Relaxed surfaces of K2Sn2O3 (I213)

Miller indices refer to the conventional cell with roughly a = 8.4 Å. A slab's termination, or an adsorbate's site, needn't be the most stable one. Unless it was free, the lattice is the bulk crystal's, which may come from another functional.

A (100) slab (12 K, 18 O and 12 Sn atoms), relaxed in r2SCAN+rVV10 with the first 14 atoms held:
42
Lattice="8.2763 0 0 0 8.2763 0 0 0 26.1478" pbc="T T F"
O 4.138 6.207 11.918
O 2.069 0.161 12.079
O 6.207 3.977 12.079
Sn 4.162 4.162 12.103
Sn 8.253 4.162 12.055
Sn 0.024 8.253 12.055
Sn 4.114 8.253 12.103
O 0 6.207 12.24
O 4.299 0 14.148
O 3.977 4.138 14.148
K 6.126 6.126 14.067
K 2.15 6.289 14.067
K 2.15 1.988 14.23
K 6.126 2.15 14.23
Sn 3.634 0.331 7.019
Sn 4.642 3.807 7.019
O 4.138 2.069 7.932
Sn 0.01 0.061 7.963
O 0 2.069 8.046
Sn 8.267 4.077 7.963
O 6.157 4.229 8.188
O 2.12 8.185 8.188
K 2.024 2.001 9.911
K 6.252 2.137 9.911
O 0.213 4.229 10.018
O 8.063 8.186 10.018
K 6.334 6.089 10.105
K 1.942 6.325 10.105
O 0 2.069 15.987
Sn 0.007 0 16.15
Sn 4.111 0.029 16.196
Sn 4.165 4.109 16.196
Sn 8.27 4.138 16.15
O 6.188 4.307 16.211
O 2.089 8.108 16.211
O 4.138 2.069 16.469
K 1.732 1.988 18.102
K 6.545 2.15 18.102
O 0.157 4.199 18.148
O 8.119 8.215 18.148
K 6.533 6.127 18.243
K 1.744 6.287 18.243

A (100) slab (24 K, 36 O and 24 Sn atoms), relaxed in r2SCAN+rVV10:
84
Lattice="8.2763 0 0 0 16.5526 0 0 0 27.9745" pbc="T T F"
K 5.994 2.334 7.682
K 6.315 5.929 7.742
K 6.004 10.61 7.729
K 6.231 14.19 7.688
O 6.104 16.541 8.29
O 6.162 8.27 8.368
O 6.167 4.097 9.621
O 6.112 12.429 9.641
Sn 7.728 0.019 9.673
O 8.08 14.577 9.735
Sn 4.52 16.525 9.721
O 4.172 1.974 9.767
Sn 4.088 4.016 9.764
Sn 4.552 8.255 9.773
Sn 7.761 8.297 9.777
O 4.185 10.249 9.794
Sn 4.041 12.294 9.772
Sn 8.185 12.534 9.771
Sn 8.207 4.245 9.891
O 8.067 6.285 9.862
O 6.158 8.312 11.042
O 6.145 16.551 10.966
K 2.07 2.102 11.824
O 3.93 4.249 11.791
O 0.065 12.338 11.802
O 3.878 12.544 11.796
K 1.854 14.494 11.828
O 8.231 4.009 11.944
K 1.911 6.195 11.868
K 2.081 10.38 11.852
K 6.167 14.239 11.938
K 6.068 2.288 11.966
K 6.173 5.983 11.99
K 6.071 10.643 11.961
O 1.921 0.061 13.661
O 2.007 8.255 13.701
O 4.137 2.048 13.921
Sn 4.025 4.086 13.863
O 4.147 10.384 13.942
Sn 3.975 12.429 13.881
Sn 8.248 12.466 13.89
Sn 8.187 0.004 14.017
Sn 0.011 4.233 13.993
O 8.047 6.25 13.993
Sn 4.034 8.341 13.98
Sn 8.268 8.299 14.032
O 8.065 14.509 13.953
Sn 3.942 16.541 13.958
O 2.025 4.212 14.153
O 1.975 12.444 14.249
K 2.093 1.967 15.894
K 2.036 6.358 15.925
O 4.033 8.198 16.048
K 6.104 10.128 15.964
K 6.135 14.75 15.973
O 3.888 16.362 16.013
O 8.247 0.154 16.086
K 5.915 1.923 16.059
K 6.106 6.323 16.052
O 0.087 8.48 16.091
K 2.149 10.354 16.11
K 1.81 14.522 16.118
O 6.153 12.439 16.951
Sn 8.181 4.087 17.561
O 6.213 4.044 17.773
O 0.056 6.05 17.815
O 3.895 2.12 17.884
Sn 3.936 0.106 18.068
Sn 8.24 8.094 18.095
Sn 4.118 8.33 18.111
Sn 8.08 16.539 18.13
Sn 4.004 4.155 18.179
O 4.36 10.358 18.158
Sn 4.56 12.378 18.243
Sn 7.748 12.479 18.239
O 7.992 14.497 18.17
O 6.011 0.103 18.251
O 6.174 8.046 18.272
O 6.159 12.415 19.637
K 5.867 2.216 19.919
K 6.244 5.929 19.911
O 4.444 4.235 20.074
K 6.158 9.979 20.19
K 6.103 14.836 20.206

A (110) slab (16 K, 24 O and 16 Sn atoms), relaxed in r2SCAN+rVV10 with the first 22 atoms held:
56
Lattice="7.1675 0 0 -2.3892 13.5152 0 0 0 27.2645" pbc="T T F"
K 3.631 5.002 12.054
Sn -0.014 5.088 12.136
K -1.148 11.759 12.054
Sn 2.375 11.845 12.136
Sn 2.43 1.689 12.169
K 5.832 1.689 12.169
K 1.054 8.447 12.169
Sn 4.819 8.447 12.169
O 5.88 6.692 12.283
O 1.102 13.449 12.283
O 3.491 2.666 13.632
O -1.288 9.423 13.632
O 6.066 1.755 14.981
O 1.288 8.513 14.981
Sn 7.154 0.019 15.129
K 3.631 0.133 15.095
Sn 4.765 3.34 15.095
Sn 2.375 6.777 15.129
K -1.148 6.89 15.095
Sn -0.014 10.098 15.095
K 1.242 3.312 15.21
K 3.631 10.07 15.21
O 3.359 12.77 8.091
K 3.598 10.472 9.011
K 1.213 13.428 9.232
Sn 4.721 13.495 9.247
K 1.255 3.401 9.291
Sn 4.768 3.467 9.265
O 3.776 5.334 9.336
Sn -0.047 10.2 9.27
O -1.082 11.908 9.349
K -1.05 6.768 9.378
Sn 2.598 6.911 9.51
O 3.498 2.574 10.599
O -1.314 9.15 10.585
O 6.145 4.118 10.663
O 1.251 6.018 10.709
O 1.355 10.766 10.682
O 3.754 12.817 11.027
O 3.418 12.569 16.28
O 1.282 0.764 16.587
O 1.047 5.941 16.57
O 3.702 7.301 16.567
O -1.075 9.263 16.649
O 3.642 2.735 16.69
Sn -0.214 4.915 17.747
K 1.222 8.52 17.862
O 3.428 9.956 17.894
Sn 2.348 1.75 18.002
O 1.013 3.397 18.001
K 3.332 5.062 18.034
Sn 4.747 8.463 17.986
K 6.025 1.465 18.052
Sn 2.495 11.833 18.079
K -1.337 11.867 18.193
O 3.733 12.784 19.209

A (310) slab (16 K, 24 O and 16 Sn atoms), relaxed in r2SCAN+rVV10 with the first 22 atoms held:
56
Lattice="8.2763 0 0 -4.1382 13.086 0 0 0 26.233" pbc="T T F"
O -0.161 8.506 11.103
O 0 2.116 11.154
O 2.069 10.52 11.604
K 2.15 3.874 11.654
K 6.126 3.823 11.809
Sn 0.024 10.439 11.772
Sn 4.114 10.484 11.787
O 4.299 12.432 12.412
Sn -0.024 1.294 13.036
K 1.988 7.954 13.014
Sn 4.162 1.339 13.051
O 6.207 1.258 13.219
K -1.988 7.903 13.169
O 3.977 3.272 13.72
O 4.138 9.662 13.669
O 0 9.967 13.771
O 6.207 5.285 14.222
K 2.15 11.726 14.272
Sn -0.024 5.249 14.404
Sn 4.162 5.204 14.389
K -2.15 11.675 14.426
O 0.161 7.197 15.029
K 6.159 5.414 7.934
K 2.135 5.431 8.089
O -0.065 6.933 8.607
O 0.008 0.493 8.723
O 4.222 7.267 8.693
K -1.974 8.825 8.959
Sn 0.052 2.403 9.055
O 2.058 2.891 9.085
Sn 4.063 2.626 9.18
K 2.019 8.767 9.152
O 4.398 4.532 9.858
K 1.927 0.078 10.329
K 6.372 0.051 10.432
Sn 0.027 6.513 10.543
Sn 4.164 6.483 10.515
O 2.093 6.465 10.728
O 4.095 1.74 11.071
K 6.095 2.745 15.523
K 2.266 2.523 15.658
O -2.103 9.011 15.748
Sn -0.072 9.167 15.657
Sn 4.162 9.273 15.684
O 4.065 11.312 16.111
O -0.152 4.556 16.425
O 4.218 4.776 16.424
O 2.206 0.008 16.841
K -2.027 6.507 16.807
K 2.013 6.374 16.936
O 4.329 1.959 17.363
Sn -3.798 12.63 17.531
Sn 3.925 0.093 17.879
Sn 0.109 3.486 18.117
O 2.054 3.825 18.14
Sn 4.107 3.83 18.252

A (301) slab (16 K, 24 O and 16 Sn atoms), relaxed in r2SCAN+rVV10 with the first 21 atoms held:
56
Lattice="8.2763 0 0 4.1382 13.086 0 0 0 26.734" pbc="T T F"
O 3.977 1.963 11.706
K 6.126 3.874 12.257
K 2.15 4.029 12.309
O 6.207 10.316 12.309
Sn 8.253 10.499 12.345
Sn 4.162 10.484 12.39
O 4.138 12.483 12.862
O 4.299 5.889 13.014
O 8.276 12.381 13.167
Sn 4.162 1.294 13.639
Sn 8.253 1.279 13.684
O 6.207 1.461 13.72
K 10.427 7.749 13.72
K 6.126 7.903 13.772
O 3.977 9.815 14.323
O 2.069 5.082 14.926
K 6.126 11.726 14.874
K 10.427 11.88 14.926
Sn 8.3 5.249 15.007
Sn 4.114 5.264 14.962
O 8.276 7.248 15.479
O 8.387 3.587 7.983
K 6.497 5.149 8.494
K 1.782 5.322 8.546
O 8.111 7.241 9.294
K 10.045 9.031 9.599
Sn 4.216 2.665 9.736
Sn 8.27 2.675 9.685
K 6.529 9.214 9.713
O 6.212 2.561 9.926
O 4.069 4.692 10.181
O 8.501 10.937 10.461
O 8.328 4.525 10.81
Sn 4.12 6.527 11.046
K 6.411 13.009 11.014
K 6.078 0.08 11.066
Sn 8.319 6.536 11.145
O 10.395 6.828 11.169
O 0.215 0.528 15.611
O 4.148 7.146 15.859
Sn 8.269 9.232 15.854
O 6.297 9.266 16.154
K 6.21 2.509 16.324
K 2.02 2.636 16.344
Sn 4.213 9.183 16.252
O 8.077 4.843 17.026
O 10.294 13.08 17.33
K 10.298 6.436 17.418
K 6.312 6.74 17.449
Sn 8.244 0.108 17.607
O 8.245 2.081 18.083
O 4.023 1.875 18.166
Sn 8.61 12.982 18.322
O 2.138 4.114 18.692
Sn 8.304 3.922 18.859
Sn 3.554 3.142 19.658
